Relaxed structures: F-43m SiC(110) on Pnma GeS(001)

6 cells of SiC(110) on 2 of GeS(001), with [1-1-1] along [010]; the film is strained by −1.3% and −4.4% in the plane and +0.9% along its normal. The learned potential PET-MAD placed the film on the substrate, for up to three pairs of terminations. DFT then relaxed up to 6 Å on each side of the interface, with the rest of the substrate held and the rest of the film rigid, and the same atoms of each slab alone.

The interface (72 C, 40 Ge, 40 S and 72 Si atoms), relaxed in r2SCAN+rVV10:
224
Lattice="7.2042 0 0 0 10.5188 0 0 0 56" pbc="T T F"
Ge 2.708 0.469 7.492
Ge 6.31 0.469 7.492
S 0.908 1.477 8.761
S 4.51 1.477 8.761
S 2.705 8.924 8.775
S 6.307 8.924 8.775
Ge 0.899 3.919 9.25
Ge 4.501 3.919 9.25
Ge 0.903 9.251 10.37
Ge 4.505 9.251 10.37
S 2.7 3.632 10.828
S 6.302 3.632 10.828
S 0.902 6.888 10.953
S 4.505 6.888 10.953
Ge 2.708 1.262 11.558
Ge 6.31 1.262 11.558
Ge 2.705 6.58 12.546
Ge 6.307 6.58 12.546
S 0.909 1.608 13.144
S 4.511 1.608 13.144
S 2.702 8.924 13.253
S 6.304 8.924 13.253
Ge 0.9 3.96 13.802
Ge 4.503 3.96 13.802
Ge 0.9 9.219 14.848
Ge 4.503 9.219 14.848
S 2.702 3.664 15.397
S 6.304 3.664 15.397
S 0.9 6.854 15.458
S 4.503 6.854 15.458
Ge 2.702 1.299 16.006
Ge 6.304 1.299 16.006
Ge 2.702 6.559 17.053
Ge 6.304 6.559 17.053
S 0.9 1.595 17.602
S 4.503 1.595 17.602
S 2.702 8.924 17.662
S 6.304 8.924 17.662
Ge 0.9 3.96 18.211
Ge 4.503 3.96 18.211
Ge 0.9 9.219 19.258
Ge 4.503 9.219 19.258
S 2.702 3.664 19.806
S 6.304 3.664 19.806
S 0.9 6.854 19.867
S 4.503 6.854 19.867
Ge 2.702 1.299 20.416
Ge 6.304 1.299 20.416
Ge 2.702 6.559 21.462
Ge 6.304 6.559 21.462
S 0.9 1.595 22.011
S 4.503 1.595 22.011
S 2.702 8.924 22.072
S 6.304 8.924 22.072
Ge 0.9 3.96 22.62
Ge 4.503 3.96 22.62
Ge 0.9 9.219 23.667
Ge 4.503 9.219 23.667
S 2.7 3.647 24.216
S 0.897 6.899 24.226
S 6.314 3.674 24.253
S 4.498 6.87 24.444
Ge 2.777 1.261 24.709
Ge 6.272 1.314 24.781
Ge 6.418 6.592 25.909
Ge 2.655 6.628 26.043
S 0.983 1.505 26.356
S 4.482 1.51 26.4
S 2.71 9.039 26.488
S 6.366 8.974 26.491
Ge 1.193 3.732 27.415
Ge 4.39 3.736 27.359
Ge 0.934 9.886 27.872
Ge 4.576 9.079 28.097
S 4.359 6.71 28.279
S 6.384 3.019 28.51
S 2.772 2.904 29.163
S 0.491 6.389 29.408
Ge 6.553 4.574 30.106
Ge 3.518 7.214 30.297
Si 2.39 3.803 31.24
Si 7.082 7.345 31.305
C 2.959 0.171 31.36
C 5.384 1.949 31.393
C 0.564 3.679 31.387
C 3.082 5.501 31.36
C 5.259 7.194 31.447
C 0.52 8.999 31.36
Si 2.305 9.016 31.441
Si 4.675 0.338 31.614
Si 4.886 5.415 31.586
Si 7.101 2.022 31.67
C 2.959 2.86 32.835
Si 2.414 1.062 32.871
Si 4.791 2.798 32.938
C 0.546 6.332 32.866
Si 2.389 6.329 32.941
Si 7.199 9.797 32.901
C 0.595 1.04 32.995
Si 0.028 4.569 33.013
C 2.941 8.086 32.987
Si 4.762 8.078 32.989
C 5.373 9.823 32.968
C 5.417 4.521 33.069
C 2.963 0.218 34.5
Si 4.787 0.184 34.534
C 5.361 1.943 34.522
Si 7.193 1.929 34.548
C 0.592 3.683 34.533
Si 2.413 3.684 34.479
C 2.963 5.45 34.502
C 5.37 7.203 34.528
Si 7.199 7.201 34.482
C 0.555 8.965 34.51
Si 2.378 8.968 34.519
Si 4.795 5.444 34.555
C 0.568 1.061 36.08
Si 2.397 1.06 36.06
C 2.972 2.823 36.052
Si 4.796 2.81 36.074
Si 0 4.569 36.075
C 5.374 4.57 36.087
C 0.566 6.329 36.052
Si 2.392 6.322 36.062
C 2.967 8.086 36.069
Si 4.794 8.072 36.074
C 5.368 9.832 36.075
Si 7.194 9.816 36.064
C 2.968 0.192 37.622
Si 4.796 0.183 37.622
C 5.369 1.945 37.622
Si 7.197 1.936 37.622
C 0.567 3.698 37.622
Si 2.394 3.689 37.622
Si 4.796 5.442 37.622
C 2.968 5.451 37.622
C 5.369 7.205 37.622
Si 7.197 7.196 37.622
Si 2.394 8.949 37.622
C 0.567 8.958 37.622
C 0.567 1.069 39.175
Si 2.394 1.06 39.175
C 2.968 2.822 39.175
Si 4.796 2.813 39.175
C 5.369 4.575 39.175
Si 7.197 4.566 39.175
C 0.567 6.328 39.175
Si 2.394 6.319 39.175
C 2.968 8.081 39.175
Si 4.796 8.072 39.175
C 5.369 9.834 39.175
Si 7.197 9.825 39.175
C 2.968 0.192 40.727
Si 4.796 0.183 40.727
C 5.369 1.945 40.727
Si 7.197 1.936 40.727
C 0.567 3.698 40.727
Si 2.394 3.689 40.727
Si 4.796 5.442 40.727
C 2.968 5.451 40.727
C 5.369 7.205 40.727
Si 7.197 7.196 40.727
Si 2.394 8.949 40.727
C 0.567 8.958 40.727
C 0.567 1.069 42.279
Si 2.394 1.06 42.279
C 2.968 2.822 42.279
Si 4.796 2.813 42.279
C 5.369 4.575 42.279
Si 7.197 4.566 42.279
C 0.567 6.328 42.279
Si 2.394 6.319 42.279
C 2.968 8.081 42.279
Si 4.796 8.072 42.279
C 5.369 9.834 42.279
Si 7.197 9.825 42.279
C 2.969 0.191 43.825
Si 4.798 0.182 43.832
C 5.371 1.944 43.825
Si 7.199 1.935 43.832
C 0.568 3.697 43.825
Si 2.396 3.689 43.832
Si 4.798 5.442 43.832
C 2.969 5.45 43.825
C 5.371 7.204 43.825
Si 7.199 7.195 43.832
Si 2.396 8.948 43.832
C 0.568 8.957 43.825
C 0.563 1.073 45.388
Si 2.392 1.063 45.361
C 2.965 2.826 45.388
Si 4.794 2.816 45.361
C 5.366 4.579 45.388
Si 7.195 4.569 45.361
C 0.563 6.332 45.388
Si 2.392 6.322 45.361
C 2.965 8.085 45.388
Si 4.794 8.076 45.361
C 5.366 9.838 45.388
Si 7.195 9.829 45.361
C 2.975 0.174 46.931
C 5.377 1.927 46.931
C 0.574 3.681 46.931
C 2.975 5.434 46.931
C 5.377 7.187 46.931
C 0.574 8.94 46.931
Si 4.794 0.179 46.978
Si 7.195 1.932 46.978
Si 2.393 3.685 46.978
Si 4.794 5.438 46.978
Si 7.195 7.191 46.978
Si 2.393 8.944 46.978
Si 2.27 1.239 48.249
Si 4.671 2.992 48.249
Si 7.073 4.745 48.249
Si 2.27 6.498 48.249
Si 4.671 8.251 48.249
Si 7.073 10.005 48.249
C 0.564 1.061 48.507
C 2.966 2.814 48.507
C 5.367 4.567 48.507
C 0.564 6.32 48.507
C 2.966 8.073 48.507
C 5.367 9.827 48.507

The strained slab of F-43m SiC(110) alone (72 C and 72 Si atoms), relaxed in r2SCAN+rVV10:
144
Lattice="7.2042 0 0 0 10.5188 0 0 0 30.24" pbc="T T F"
C 2.957 0.191 6.537
C 5.358 1.945 6.537
C 0.555 3.698 6.537
C 2.956 5.451 6.537
C 5.358 7.204 6.537
C 0.554 8.957 6.537
Si 4.678 0.348 6.799
Si 7.079 2.102 6.799
Si 2.276 3.854 6.799
Si 4.677 5.608 6.799
Si 7.079 7.36 6.799
Si 2.275 9.114 6.799
C 0.574 1.048 8.124
Si 2.393 1.051 8.076
C 2.976 2.8 8.124
Si 4.795 2.805 8.076
C 5.377 4.554 8.124
Si 7.196 4.558 8.076
C 0.575 6.307 8.124
Si 2.394 6.311 8.076
C 2.976 8.061 8.124
Si 4.795 8.063 8.077
C 5.377 9.813 8.124
Si 7.196 9.817 8.076
C 2.965 0.195 9.675
Si 4.793 0.184 9.699
C 5.366 1.948 9.675
Si 7.194 1.938 9.699
C 0.564 3.701 9.675
Si 2.392 3.69 9.699
Si 4.793 5.444 9.699
C 2.965 5.454 9.676
C 5.367 7.207 9.676
Si 7.195 7.196 9.699
C 0.563 8.96 9.676
Si 2.391 8.95 9.699
C 0.57 1.063 11.239
Si 2.397 1.052 11.234
C 2.971 2.815 11.24
Si 4.799 2.806 11.234
C 5.372 4.568 11.24
Si 7.2 4.559 11.234
C 0.57 6.321 11.24
Si 2.398 6.312 11.234
C 2.971 8.075 11.24
Si 4.798 8.065 11.234
C 5.373 9.828 11.24
Si 7.2 9.819 11.234
C 2.969 0.188 12.792
Si 4.797 0.179 12.792
C 5.37 1.941 12.792
Si 7.198 1.932 12.792
C 0.568 3.694 12.792
Si 2.395 3.686 12.792
C 2.969 5.447 12.792
Si 4.797 5.439 12.792
C 5.37 7.201 12.792
Si 7.198 7.192 12.792
Si 2.395 8.945 12.792
C 0.568 8.954 12.792
C 0.568 1.065 14.344
Si 2.395 1.056 14.344
C 2.969 2.818 14.344
Si 4.797 2.809 14.344
C 5.37 4.571 14.344
Si 7.198 4.562 14.344
C 0.568 6.324 14.344
Si 2.395 6.315 14.344
C 2.969 8.077 14.344
Si 4.797 8.068 14.344
C 5.37 9.83 14.344
Si 7.198 9.822 14.344
C 2.969 0.188 15.897
Si 4.797 0.179 15.896
C 5.37 1.941 15.897
Si 7.198 1.932 15.896
C 0.568 3.694 15.897
Si 2.395 3.686 15.896
C 2.969 5.447 15.897
Si 4.797 5.439 15.896
C 5.37 7.201 15.897
Si 7.198 7.192 15.896
Si 2.395 8.945 15.896
C 0.568 8.954 15.897
C 0.568 1.065 17.449
Si 2.395 1.056 17.449
C 2.969 2.818 17.449
Si 4.797 2.809 17.449
C 5.37 4.571 17.449
Si 7.198 4.562 17.449
C 0.568 6.324 17.449
Si 2.395 6.315 17.449
C 2.969 8.077 17.449
Si 4.797 8.068 17.449
C 5.37 9.83 17.449
Si 7.198 9.822 17.449
C 2.97 0.187 18.995
Si 4.799 0.179 19.001
C 5.372 1.94 18.995
Si 7.2 1.932 19.001
C 0.569 3.693 18.995
Si 2.397 3.685 19.001
C 2.97 5.447 18.995
Si 4.799 5.438 19.001
C 5.372 7.2 18.995
Si 7.2 7.191 19.001
Si 2.397 8.944 19.001
C 0.569 8.953 18.995
Si 2.393 1.059 20.53
Si 4.795 2.812 20.53
Si 7.196 4.566 20.53
Si 2.393 6.319 20.53
Si 4.795 8.072 20.53
Si 7.196 9.825 20.53
C 0.564 1.069 20.557
C 2.966 2.822 20.557
C 5.367 4.575 20.557
C 0.564 6.328 20.557
C 2.966 8.082 20.557
C 5.367 9.835 20.557
C 2.976 0.171 22.1
Si 4.795 0.175 22.148
C 5.378 1.924 22.1
Si 7.196 1.928 22.148
C 0.575 3.677 22.1
Si 2.393 3.681 22.148
C 2.976 5.43 22.1
Si 4.795 5.434 22.148
C 5.378 7.183 22.1
Si 7.196 7.187 22.148
C 0.575 8.936 22.1
Si 2.393 8.94 22.148
Si 2.271 1.235 23.418
Si 4.672 2.988 23.418
Si 7.074 4.741 23.418
Si 2.271 6.494 23.418
Si 4.672 8.248 23.418
Si 7.074 10.001 23.418
C 0.565 1.057 23.676
C 2.966 2.81 23.676
C 5.368 4.563 23.676
C 0.565 6.316 23.676
C 2.966 8.07 23.676
C 5.368 9.823 23.676
